Relaxed structures: amorphous SiO2/HfO2 with an oxide layer of 50% Mg and 50% Ta

Each slab has the added oxide between SiO2 below and HfO2 above. Learned potentials melted, quenched and relaxed it. DFT then relaxed only its middle, for up to 12 steps.

A slab (Hf24Mg4O110Si24Ta4), relaxed in r2SCAN:
166
Lattice="10.5 0 0 0 10.5 0 0 0 29" pbc="T T F"
O 7.008 1.477 5.335
O 7.602 4.289 5.368
O 7.91 9.407 5.421
O 3.692 1.853 5.535
O 3.615 4.779 5.636
O 8.846 6.849 5.594
O 2.352 7.379 5.711
O 5.194 10.15 5.739
O 0.074 8.82 5.944
O 2.514 9.981 6.037
Si 6.789 10.482 5.98
Si 7.038 2.917 6.105
Si 9.007 8.393 6.146
Si 7.943 5.652 6.241
Si 3.836 0.393 6.289
Si 3.943 3.288 6.29
Si 1.629 8.667 6.432
Si 2.973 6.073 6.458
O 5.534 3.272 6.646
O 6.534 6.389 6.553
O 1.665 5.462 7.209
O 8.116 2.613 7.271
O 2.869 3.189 7.52
O 4.109 6.675 7.464
O 8.678 5.124 7.605
O 6.96 10.434 7.6
O 8.649 8.45 7.745
O 0.127 3.354 7.823
O 3.984 0.674 7.895
Si 5.672 6.67 7.884
Si 1.584 4.051 7.988
Si 9.042 3.619 8.119
O 1.655 8.47 8.058
Si 7.398 9.168 8.521
O 6.181 8.06 8.58
O 5.913 5.393 8.852
Si 3.669 0.487 9.535
O 8.71 3.162 9.553
O 1.505 4.454 9.575
Si 1.681 8.662 9.66
O 2.279 10.194 9.823
O 7.84 9.995 9.865
O 0.1 8.854 10.147
O 3.647 1.919 10.344
O 4.76 10.05 10.345
Si 5.989 5.039 10.453
O 2.385 7.52 10.497
O 0.853 2.05 10.57
O 4.643 4.257 10.829
Si 0.998 3.572 10.857
Si 8.643 3.385 11.104
O 5.891 6.483 11.142
O 8.296 7.621 11.092
O 7.248 4.229 11.179
Si 7.981 0.344 11.253
Si 9.66 8.429 11.386
Si 3.774 3.074 11.506
O 10.046 4.136 11.523
O 8.721 1.795 11.57
Mg 0.27 0.739 11.735
O 6.527 0.629 11.802
O 2.32 3.93 11.816
Mg 2.376 6.202 11.844
Si 5.326 10.023 11.881
Si 6.983 7.257 12.041
O 9.182 9.933 11.977
O 0.096 7.691 12.444
O 6.168 8.655 12.362
O 4.323 2.567 12.908
O 4.331 10.286 13.102
O 7.487 6.279 13.177
O 1.178 0.697 13.394
O 1.89 6.465 13.728
Mg 3.099 1.224 13.925
Si 0.556 7.377 14.002
O 7.552 3.269 14.29
O 6.743 0.296 14.495
Mg 5.385 3.362 14.475
O 10.347 4.316 14.516
Hf 8.486 5.088 14.466
O 3.974 7.911 14.543
O 9.687 6.88 14.721
O 4.624 5.131 14.751
O 0.906 8.703 14.814
Hf 5.426 9.309 14.823
O 2.493 2.89 14.922
Ta 0.572 0.143 15.106
O 6.884 8.062 15.243
O 9.238 10.117 15.195
Ta 3.451 6.351 15.376
Hf 7.63 1.62 15.541
O 2.548 0.032 15.599
O 0.009 1.937 15.655
Ta 1.15 3.75 15.779
Hf 8.61 8.328 16.012
O 5.837 2.279 16.119
O 1.882 5.464 16.119
O 7.71 5.449 16.187
O 5.025 9.823 16.63
O 0.735 0.083 17.24
O 9.885 3.898 17.236
O 4.137 6.747 17.15
Si 2.358 10.136 17.218
O 8.511 1.392 17.373
O 9.255 7.036 17.473
O 4.23 3.917 17.611
O 7.936 9.295 17.626
O 2.308 8.618 17.727
O 1.633 3.071 17.771
Hf 4.788 1.832 17.911
Hf 10.423 1.919 17.864
Ta 8.718 5.155 17.919
O 3.2 0.693 18.042
Hf 5.534 5.425 18.021
O 7.129 4.29 18.439
O 6.622 7.103 18.393
Hf 5.806 9.076 18.351
O 6.211 0.69 18.643
Hf 2.95 7.339 19.146
Hf 2.862 4.032 19.204
O 1.828 5.729 19.153
Hf 8.152 0.343 19.273
Hf 8.436 7.796 19.311
O 9.653 1.861 19.637
O 4.361 5.689 19.608
O 9.226 5.817 19.621
O 4.323 8.809 19.585
O 4.259 2.528 19.686
O 9.615 9.35 19.669
O 7.044 9.202 19.928
O 3.051 3.971 21.345
O 8.3 3.961 21.346
O 3.05 7.48 21.349
O 8.3 7.464 21.349
O 3.05 0.478 21.352
O 8.3 0.46 21.351
O 0.329 0.471 21.547
O 5.58 0.469 21.544
O 0.329 3.968 21.547
O 5.579 3.968 21.541
O 0.327 7.473 21.549
O 5.579 7.472 21.543
Hf 4.464 2.219 21.83
Hf 9.715 2.218 21.833
Hf 4.467 5.72 21.827
Hf 9.717 5.718 21.832
Hf 4.463 9.221 21.834
Hf 9.713 9.22 21.836
Hf 1.8 0.473 22.939
Hf 7.049 0.464 22.936
Hf 1.805 3.971 22.933
Hf 7.052 3.963 22.931
Hf 1.802 7.474 22.936
Hf 7.05 7.464 22.934
O 3.098 2.227 23.307
O 8.344 2.212 23.304
O 3.1 5.724 23.299
O 8.349 5.708 23.304
O 3.095 9.225 23.309
O 8.344 9.209 23.31
O 0.654 2.223 23.363
O 5.903 2.217 23.358
O 0.66 5.723 23.358
O 5.907 5.717 23.355
O 0.653 9.226 23.365
O 5.902 9.217 23.362

A slab (Hf24Mg4O110Si24Ta4), relaxed in r2SCAN:
166
Lattice="10.5 0 0 0 10.5 0 0 0 29" pbc="T T F"
O 0.666 5.363 5.29
O 9.705 2.914 5.372
O 4.953 0.424 5.731
O 2.442 7.147 5.66
O 10.183 0.298 5.799
O 7.594 1.298 5.81
O 0.193 8.203 5.897
O 2.316 9.972 5.897
Si 9.18 1.547 6.149
Si 10.303 4.247 6.106
O 4.221 5.457 6.138
Si 0.956 6.766 6.114
O 5.508 2.968 6.266
Si 6.073 1.426 6.413
O 6.653 5.391 6.404
O 4.506 8.368 6.359
Si 0.749 9.684 6.362
Si 3.874 9.891 6.434
O 9.153 5.271 6.565
Si 3.725 6.947 6.596
Si 5.353 4.503 6.783
O 0.578 3.699 7.427
Si 7.882 5.614 7.409
O 9.308 1.839 7.747
O 0.909 6.389 7.713
O 6.154 0.969 7.979
O 0.769 9.697 7.996
O 3.804 10.355 7.998
O 7.91 7.113 8.06
O 3.369 6.848 8.192
O 5.13 4.514 8.404
Si 10.492 2.656 8.523
O 7.689 4.542 8.63
Si 4.909 0.551 8.947
O 1.204 1.643 8.9
O 4.13 2.165 8.935
Si 2.011 6.292 8.899
Si 1.072 0.069 9.347
O 2.526 4.669 9.301
Si 3.711 3.567 9.666
Si 6.352 4.556 9.681
Si 7.861 7.089 9.728
O 9.774 3.142 9.922
O 6.66 6.084 10.22
O 1.438 7.039 10.178
O 7.393 8.554 10.319
O 10.344 10.109 10.293
O 9.304 6.718 10.374
O 2.343 10.486 10.377
O 4.866 0.35 10.524
O 7.046 3.268 10.505
O 4.873 4.271 10.627
Si 8.528 2.788 10.926
O 8.526 1.18 11.107
O 3.071 2.601 11.113
Si 3.401 0.925 11.162
Si 0.225 6.473 11.173
O 0.54 4.987 11.538
Si 9.626 0.126 11.634
Si 7.353 8.77 11.929
Mg 4.839 3.653 12.433
Mg 1.716 3.843 12.422
O 8.747 9.491 12.408
O 8.592 3.25 12.52
O 0.294 7.452 12.469
O 7.334 7.286 12.599
O 6.109 9.516 12.587
O 0.254 0.719 12.661
O 3.626 0.673 12.733
O 6.108 2.157 13.136
O 6.399 4.593 13.298
O 3.401 4.413 13.423
Si 7.32 3.24 13.518
Hf 5.335 0.411 13.733
Si 0.712 7.789 13.978
O 1.445 9.249 13.987
Si 0.74 0.191 14.149
O 0.929 3.514 14.14
Ta 6.892 6.346 14.129
O 8.669 5.532 14.28
O 4.998 6.61 14.594
O 1.776 6.74 14.626
O 9.855 8.017 14.85
O 7.188 0.132 15.003
O 9.882 0.141 15.038
O 1.737 1.132 14.997
Hf 3.297 5.553 14.952
O 7.633 3.039 15.1
O 7.151 7.912 15.289
Ta 8.57 9.303 15.474
O 4.769 0.846 15.599
Ta 1.197 2.812 15.793
Ta 8.813 4.795 16.003
O 6.906 5.406 16.102
O 2.444 4.198 16.313
Hf 6.61 1.59 16.412
O 10.001 3.368 16.371
Mg 5.577 7.298 16.515
O 9.66 6.205 16.833
O 4.41 5.556 16.977
O 8.564 9.35 17.293
Mg 4.146 10.474 17.341
O 4.51 8.59 17.48
O 8.184 1.712 17.645
O 5.523 2.975 17.556
O 1.428 2.094 17.684
O 6.045 0.378 17.922
O 8.286 4.468 18.012
Hf 6.264 4.861 18.022
Hf 2.982 4.942 18.268
O 1.267 5.97 18.395
O 6.322 6.756 18.47
O 1.362 9.643 18.47
Hf 9.84 5.909 18.815
Hf 7.92 10.435 18.913
O 3.545 1.034 19.014
Hf 1.421 0.936 19.199
O 3.495 6.6 19.302
Hf 5.044 8.058 19.346
Hf 5.161 2.108 19.44
Hf 8.591 2.776 19.368
Hf 1.77 7.875 19.353
O 9.813 0.999 19.51
O 3.725 3.769 19.643
O 10.257 7.644 19.592
O 6.71 3.912 19.817
O 10.118 4.126 19.826
O 6.744 9.131 19.864
O 7.038 1.419 19.961
O 3.347 9.062 19.973
O 1.57 2.613 21.51
O 5.073 2.611 21.505
O 8.571 2.615 21.505
O 1.578 7.864 21.492
O 5.073 7.862 21.503
O 8.572 7.864 21.496
O 1.578 5.139 21.694
O 5.075 5.138 21.695
O 8.575 5.142 21.693
O 1.576 10.393 21.689
O 5.077 10.39 21.702
O 8.574 10.392 21.696
Hf 3.326 4.023 21.989
Hf 6.825 4.025 21.984
Hf 10.324 4.027 21.99
Hf 3.325 9.276 21.981
Hf 6.826 9.276 21.986
Hf 10.325 9.279 21.975
Hf 1.574 1.358 23.09
Hf 5.076 1.361 23.091
Hf 8.575 1.363 23.089
Hf 1.578 6.615 23.078
Hf 5.077 6.609 23.086
Hf 8.576 6.614 23.081
O 10.326 7.91 23.446
O 3.321 0.213 23.509
O 6.828 0.213 23.517
O 10.327 0.215 23.506
O 3.325 2.655 23.465
O 6.823 2.656 23.46
O 10.318 2.659 23.467
O 3.328 5.465 23.511
O 6.826 5.463 23.509
O 10.327 5.47 23.508
O 3.32 7.907 23.456
O 6.829 7.904 23.458

A slab (Hf24Mg4O110Si24Ta4), relaxed in r2SCAN:
166
Lattice="10.5 0 0 0 10.5 0 0 0 29" pbc="T T F"
O 9.567 7.525 5.128
O 6.724 8.22 5.107
O 1.742 6.793 5.584
O 4.538 7.1 5.628
Si 8.147 7.855 5.896
Si 5.357 8.448 6.045
Si 0.199 6.823 6.106
O 7.968 3.675 6.277
O 10.166 5.298 6.356
Si 3.17 6.574 6.356
O 4.016 9.436 6.387
O 6.979 1.038 6.569
O 5.403 3.307 6.557
O 3.407 5.007 6.608
O 7.877 6.436 6.741
O 8.493 9.266 6.678
Si 6.842 2.643 6.905
Si 8.683 5.002 6.962
O 6.141 8.973 7.402
Si 7.304 10.127 7.39
Si 4.506 4.257 7.524
O 0.11 7.643 7.508
O 3.148 7.397 7.761
Si 3.329 9.028 7.836
O 1.824 9.548 8.085
O 5.345 5.358 8.437
O 6.963 2.756 8.515
O 3.683 3.305 8.535
O 8.854 4.557 8.536
Si 0.592 8.653 8.672
O 7.638 0.006 8.916
O 9.391 1.949 9.162
O 4.172 9.455 9.152
O 10.077 9.801 9.156
Si 8.358 3.188 9.268
Si 9.032 0.401 9.667
Si 4.192 2.918 10.049
O 0.89 7.766 10.005
Si 5.447 5.517 10.081
Si 3.564 0.06 10.242
O 2.075 0.85 10.195
O 4.586 1.334 10.21
O 6.899 6.191 10.53
O 5.359 3.912 10.567
O 4.242 6.28 10.736
O 8.254 3.426 10.875
O 2.895 3.163 11.016
O 9.015 0.312 11.232
Si 1.704 2.09 11.208
O 0.317 2.902 11.161
Si 0.293 7.568 11.485
O 9.201 7.304 11.558
O 3.391 9.732 11.636
Si 7.596 6.966 11.774
Si 9.408 3.143 11.969
O 6.954 8.443 12.031
O 1.06 6.308 12.154
Mg 3.236 5.932 12.261
O 0.847 8.902 12.394
O 1.648 1.44 12.725
O 6.52 0.517 12.84
Si 2.478 9.084 12.804
Mg 9.785 0.163 12.908
O 9.564 4.523 12.872
O 7.346 6.105 13.143
O 9.308 2.067 13.182
O 2.331 4.394 13.339
O 3.139 7.699 13.256
Si 6.822 9.481 13.256
O 7.136 3.369 13.422
O 4.197 1.672 13.48
Ta 0.704 5.098 13.72
Si 2.737 1.169 13.913
O 4.579 5.67 13.871
Ta 6.074 1.975 14.002
O 8.316 9.625 14.056
O 2.558 10.064 14.121
O 5.629 9.037 14.248
Ta 6.39 5.135 14.51
Mg 3.448 3.852 14.833
Hf 4.506 7.503 14.844
O 0.298 3.703 15.007
Hf 8.846 2.965 15.064
O 5.287 3.463 15.061
O 1.005 6.357 15.08
O 2.433 2.027 15.254
O 7.315 1.426 15.364
O 9.926 1.125 15.484
O 6.117 6.59 15.628
O 7.571 4.356 15.854
Ta 8.59 10.169 15.958
O 3.106 7.405 16.239
O 2.85 4.824 16.413
Si 1.988 6.242 16.419
O 10.038 9.123 16.397
Hf 0.845 2.229 16.548
O 7.154 9.225 16.705
O 9.572 3.088 17.088
O 1.013 6.109 17.687
O 1.088 0.846 17.948
O 8.754 0.304 17.995
O 5.058 2.903 18.011
O 5.136 5.457 18.005
O 1.572 3.341 18.156
Hf 6.799 4.307 18.247
O 8.485 5.356 18.196
O 4.63 10.482 18.237
O 2.061 9.019 18.285
Hf 0.158 9.475 18.325
Hf 3.51 4.14 18.386
Hf 10.327 4.643 18.489
Hf 7.346 9.17 18.687
Si 3.451 9.522 18.924
O 9.155 8.345 19.023
O 7.087 2.545 19.297
O 4.169 8.204 19.416
Hf 5.106 1.488 19.507
O 6.78 7.554 19.515
Hf 8.692 1.471 19.736
Hf 1.486 1.736 19.774
O 3.36 2.549 19.785
O 10.19 2.761 19.762
Hf 5.06 6.527 19.755
Mg 8.539 6.58 19.843
O 3.444 5.235 20.029
O 3.087 0.077 20.141
O 6.851 0.099 20.062
O 10.402 0.134 20.112
O 6.637 5.079 20.117
O 10.193 5.412 20.21
O 1.522 1.258 21.809
O 5.034 1.259 21.806
O 8.527 1.265 21.807
O 1.531 6.507 21.802
O 5.026 6.51 21.804
O 8.526 6.512 21.801
O 1.528 3.978 21.998
O 5.027 3.98 21.994
O 8.527 3.985 22.002
O 1.526 9.23 21.999
O 5.027 9.232 22.003
O 8.526 9.235 21.998
Hf 3.277 5.096 22.285
Hf 6.776 5.098 22.284
Hf 10.279 5.096 22.284
Hf 3.276 10.344 22.29
Hf 10.276 10.35 22.29
Hf 6.777 10.35 22.291
Hf 1.526 2.511 23.392
Hf 5.028 2.513 23.389
Hf 8.527 2.512 23.393
Hf 1.526 7.758 23.387
Hf 5.026 7.759 23.39
Hf 8.526 7.762 23.386
O 3.279 1.215 23.759
O 6.781 1.218 23.767
O 10.274 1.216 23.767
O 3.278 3.657 23.815
O 6.774 3.66 23.813
O 10.278 3.659 23.816
O 3.277 6.463 23.76
O 6.776 6.466 23.759
O 10.279 6.466 23.756
O 3.273 8.906 23.818
O 6.777 8.908 23.816
O 10.275 8.907 23.815

A slab (Hf24Mg4O110Si24Ta4), relaxed in r2SCAN:
166
Lattice="10.5 0 0 0 10.5 0 0 0 29" pbc="T T F"
O 8.241 4.316 5.25
O 5.349 4.508 5.382
O 0.232 5.026 5.369
O 10.277 2.437 5.771
O 2.716 5.594 5.783
O 0.695 7.567 5.84
Si 9.689 3.949 5.955
O 0.072 10.287 6.018
Si 6.854 4.629 6.064
O 8.18 1.117 6.212
Si 1.188 6.043 6.187
O 2.595 9.152 6.198
Si 3.985 4.705 6.308
O 5.634 1.477 6.431
O 3.477 3.138 6.546
Si 0.996 9.025 6.506
Si 9.772 1.103 6.57
O 6.851 6.189 6.574
O 5.046 8.304 7.011
Si 7.044 1.832 7.126
Si 4.295 1.884 7.244
O 6.988 3.467 7.216
Si 3.743 9.258 7.348
Si 5.669 6.847 7.514
O 3.729 0.395 7.561
O 9.613 4.097 7.583
O 4.532 5.652 7.558
O 0.929 5.877 7.798
O 0.747 9.041 8.117
O 9.845 1.242 8.221
O 7.288 1.22 8.623
O 4.702 2.615 8.628
Si 10.188 5.199 8.621
O 3.22 8.6 8.741
O 8.946 6.193 8.905
O 6.398 7.083 8.939
O 8.669 8.518 9.162
Si 8.771 1.186 9.427
Si 10.174 9.114 9.423
Si 7.884 7.157 9.579
O 2.681 3.844 9.773
O 0.397 4.748 10.002
Si 4.009 2.926 10.05
Si 2.384 8.247 10.12
O 9.574 10.455 10.154
O 2.56 6.607 10.383
O 0.748 8.365 10.382
O 8.87 2.378 10.532
Si 1.953 5.104 10.596
O 3.829 1.468 10.718
O 4.859 3.904 11.021
O 7.733 6.745 11.125
O 2.967 9.385 11.143
Mg 0.723 2.874 11.308
Si 2.851 0.474 11.591
O 1.414 1.124 11.556
O 1.762 4.539 12.067
O 8.938 8.579 12.33
O 8.053 0.607 12.392
O 6.886 3.562 12.448
Ta 8.396 2.464 12.503
Si 5.346 4.066 12.537
Si 8.499 7.014 12.552
O 10.03 3.205 12.819
O 9.693 6.088 12.941
O 3.558 0.451 13.084
O 5.339 5.551 13.146
Si 8.67 9.861 13.221
O 4.411 3.247 13.593
Mg 0.464 4.843 13.652
O 7.322 7.089 13.703
O 9.979 10.267 14.073
Si 6.205 6.156 14.395
O 8.164 2.416 14.476
O 7.657 9.605 14.487
Mg 0.948 8.955 14.646
Si 3.453 0.624 14.662
O 2.24 4.651 14.739
O 2.2 7.536 14.688
Si 3.495 3.629 14.895
Mg 5.907 9.013 15.15
O 7.001 4.985 15.243
O 5.174 7.122 15.216
O 3.007 2.115 15.308
O 2.165 10.378 15.27
O 4.854 0.24 15.384
O 9.844 4.455 15.693
Hf 2.957 6.3 15.834
Ta 8.197 3.604 15.886
O 4.316 4.489 16.016
O 10.052 8.515 15.967
Ta 8.953 10.206 15.964
O 10.162 1.123 16.252
O 7.472 0.761 16.512
Hf 1.457 1.085 16.871
O 6.36 9.08 17.072
O 6.66 3.074 17.194
O 1.448 6.229 17.334
Hf 5.619 0.901 17.357
O 1.551 3.075 17.457
O 1.43 9.607 17.639
O 9.092 3.154 17.655
O 3.954 6.61 17.698
O 9.092 9.608 17.837
O 4.313 2.491 17.887
Hf 0.132 4.538 17.911
O 6.412 6.297 17.925
O 9.371 6.266 17.9
Hf 5.321 4.45 17.95
Hf 0.015 8.062 17.963
O 4.262 9.788 18.008
Ta 5.362 7.989 18.248
O 1.623 1.097 18.947
O 6.679 0.95 19.084
Hf 2.787 2.736 19.275
Hf 7.966 2.721 19.284
Hf 7.967 6.203 19.336
Hf 2.596 6.294 19.312
Hf 2.69 9.829 19.31
O 6.764 4.372 19.444
Hf 7.973 9.887 19.433
O 1.487 4.603 19.464
O 1.482 7.938 19.464
O 4.053 4.579 19.589
O 6.695 8.164 19.582
O 9.125 1.048 19.844
O 9.287 4.491 19.765
O 4.049 7.99 19.796
O 9.245 8.032 19.77
O 3.854 1.02 19.93
O 2.842 2.779 21.448
O 8.092 2.772 21.448
O 2.841 6.274 21.448
O 8.091 6.276 21.448
O 2.84 9.772 21.446
O 8.09 9.775 21.449
O 0.121 2.773 21.644
O 5.37 2.773 21.646
O 0.119 6.269 21.645
O 5.37 6.275 21.643
O 0.117 9.772 21.644
O 5.371 9.774 21.645
Hf 4.258 1.023 21.928
Hf 9.506 1.024 21.93
Hf 4.256 4.524 21.931
Hf 9.506 4.521 21.931
Hf 4.256 8.025 21.93
Hf 9.505 8.021 21.93
Hf 1.594 2.773 23.034
Hf 6.844 2.773 23.035
Hf 1.593 6.27 23.034
Hf 6.842 6.274 23.033
Hf 1.592 9.771 23.031
Hf 6.844 9.773 23.035
O 2.89 1.025 23.399
O 8.141 1.026 23.406
O 2.89 4.526 23.406
O 8.138 4.524 23.403
O 2.891 8.023 23.405
O 8.141 8.024 23.406
O 0.449 1.023 23.457
O 5.698 1.023 23.459
O 0.447 4.521 23.46
O 5.697 4.525 23.458
O 0.449 8.021 23.454
O 5.699 8.026 23.457

A slab (Hf24Mg4O110Si24Ta4), relaxed in r2SCAN:
166
Lattice="10.5 0 0 0 10.5 0 0 0 29" pbc="T T F"
O 6.974 1.133 5.32
O 1.548 0.157 5.544
O 4.211 0.313 5.501
O 9.504 0.503 5.51
O 8.792 3.213 5.51
Si 8.408 1.641 5.909
O 10.424 8.464 6.038
Si 5.689 0.572 6.171
Si 2.854 0.858 6.216
O 9.564 5.928 6.158
Si 0.152 10.073 6.204
O 3.076 2.492 6.291
O 7.142 5.053 6.437
Si 8.686 4.574 6.455
O 6.045 9.573 6.665
Si 9.586 7.378 6.935
O 8.088 7.968 7.034
O 4.683 4.481 7.054
O 5.433 1.809 7.207
Si 4.251 2.934 7.353
O 8.391 1.663 7.543
Si 5.97 5.375 7.5
O 5.741 6.997 7.58
Si 6.633 8.383 7.578
O 2.651 0.529 7.827
O 0.215 10.229 7.839
O 0.504 2.255 7.882
O 9.149 4.119 7.949
Si 9.465 2.589 8.345
Si 1.196 0.878 8.46
O 10.138 7.206 8.469
O 3.826 2.789 8.893
O 6.43 4.784 8.936
O 6.766 9.087 9.02
O 9.393 2.121 9.903
O 0.386 5.305 10.011
Si 10.252 6.778 10.01
O 1.205 0.834 10.091
O 4.88 6.438 10.307
O 3.939 9.038 10.287
Si 3.517 3.047 10.432
O 2.124 3.785 10.419
Si 5.775 5.103 10.419
O 8.755 6.707 10.635
Si 6.973 9.401 10.58
Si 10.479 1.539 10.966
O 4.765 3.954 11.044
O 0.65 7.713 11.009
O 8.556 9.293 10.959
Si 4.655 7.874 11.071
Mg 2.998 10.462 11.148
O 6.535 0.419 11.151
Si 0.804 4.359 11.274
O 3.596 1.819 11.479
O 6.955 5.069 11.5
O 6.189 8.318 11.462
O 0.462 2.779 11.85
Si 8.382 5.752 11.886
O 9.583 4.666 12.025
O 9.906 0.586 12.101
O 1.865 9.64 12.403
Si 9.057 9.744 12.428
O 1.576 5.057 12.512
O 3.922 7.565 12.487
Si 1.046 8.314 12.476
Si 6.904 0.893 12.67
O 7.802 2.21 12.969
Mg 4.383 2.956 13.014
O 10.033 8.747 13.246
Mg 9.508 3.165 13.284
O 8.162 6.424 13.324
O 7.764 10.145 13.314
O 5.679 1.354 13.689
O 1.422 7.291 13.678
Si 4.22 7.513 14.065
O 5.727 4.117 14.196
O 3.051 3.658 14.338
Ta 1.67 5.316 14.356
O 5.789 7.398 14.372
O 3.507 6.137 14.613
O 0.36 3.718 14.655
O 8.166 3.948 14.799
Hf 6.903 5.806 14.756
O 3.699 8.885 14.828
Ta 6.816 2.504 14.96
Mg 0.17 7.941 15.141
O 0.117 6.045 15.352
O 8.226 1.516 15.889
Hf 4.07 4.21 15.918
Hf 9.67 4.391 16.111
Si 2.99 9.16 16.241
O 5.516 2.696 16.256
O 5.452 5.65 16.342
O 8.19 6.036 16.327
O 2.205 5.128 16.446
O 1.745 8.144 16.412
O 2.563 0.217 16.576
O 0.176 2.81 17.527
O 3.05 2.822 17.53
O 3.992 8.629 17.465
O 10.439 0.368 17.594
O 8.161 3.413 17.568
O 10.17 7.894 17.727
Ta 1.654 1.435 17.847
Ta 8.676 1.423 17.832
O 10.263 5.417 17.838
Hf 1.532 6.482 17.852
Hf 5.304 6.922 17.876
O 6.992 8.171 17.851
O 6.998 0.737 18.04
Hf 8.522 6.646 18.286
O 3.74 5.699 18.406
O 6.621 5.698 18.733
Hf 10.481 9.239 19.163
O 1.885 10.493 19.152
Hf 3.327 3.925 19.268
Hf 7.106 3.878 19.289
Hf 10.398 3.969 19.321
Hf 6.949 9.579 19.308
Hf 3.624 9.346 19.408
O 8.839 10.438 19.353
O 1.583 5.08 19.454
O 1.738 7.895 19.541
O 5.208 3.171 19.643
O 5.138 10.479 19.617
O 1.672 2.501 19.663
O 8.778 2.481 19.711
O 8.764 5.122 19.738
O 5.091 7.855 19.758
O 8.746 7.977 19.82
O 3.459 3.762 21.399
O 6.97 3.76 21.401
O 10.466 3.762 21.402
O 3.462 9.01 21.394
O 6.97 9.01 21.395
O 10.465 9.011 21.395
O 3.461 1.233 21.593
O 6.966 1.232 21.591
O 10.463 1.234 21.596
O 3.465 6.482 21.594
O 6.963 6.481 21.59
O 10.462 6.481 21.594
Hf 1.712 2.349 21.885
Hf 5.213 2.347 21.878
Hf 8.715 2.351 21.883
Hf 1.712 7.596 21.876
Hf 5.214 7.597 21.879
Hf 8.713 7.598 21.877
Hf 3.462 5.01 22.985
Hf 6.963 5.013 22.985
Hf 10.462 5.011 22.987
Hf 3.462 10.258 22.98
Hf 6.965 10.261 22.98
Hf 10.463 10.258 22.982
O 5.21 3.715 23.349
O 5.214 8.965 23.349
O 1.712 0.904 23.411
O 5.214 0.906 23.403
O 8.713 0.908 23.41
O 1.715 3.715 23.361
O 8.718 3.716 23.36
O 1.712 6.158 23.408
O 5.215 6.158 23.411
O 8.709 6.159 23.408
O 1.716 8.961 23.351
O 8.716 8.965 23.352
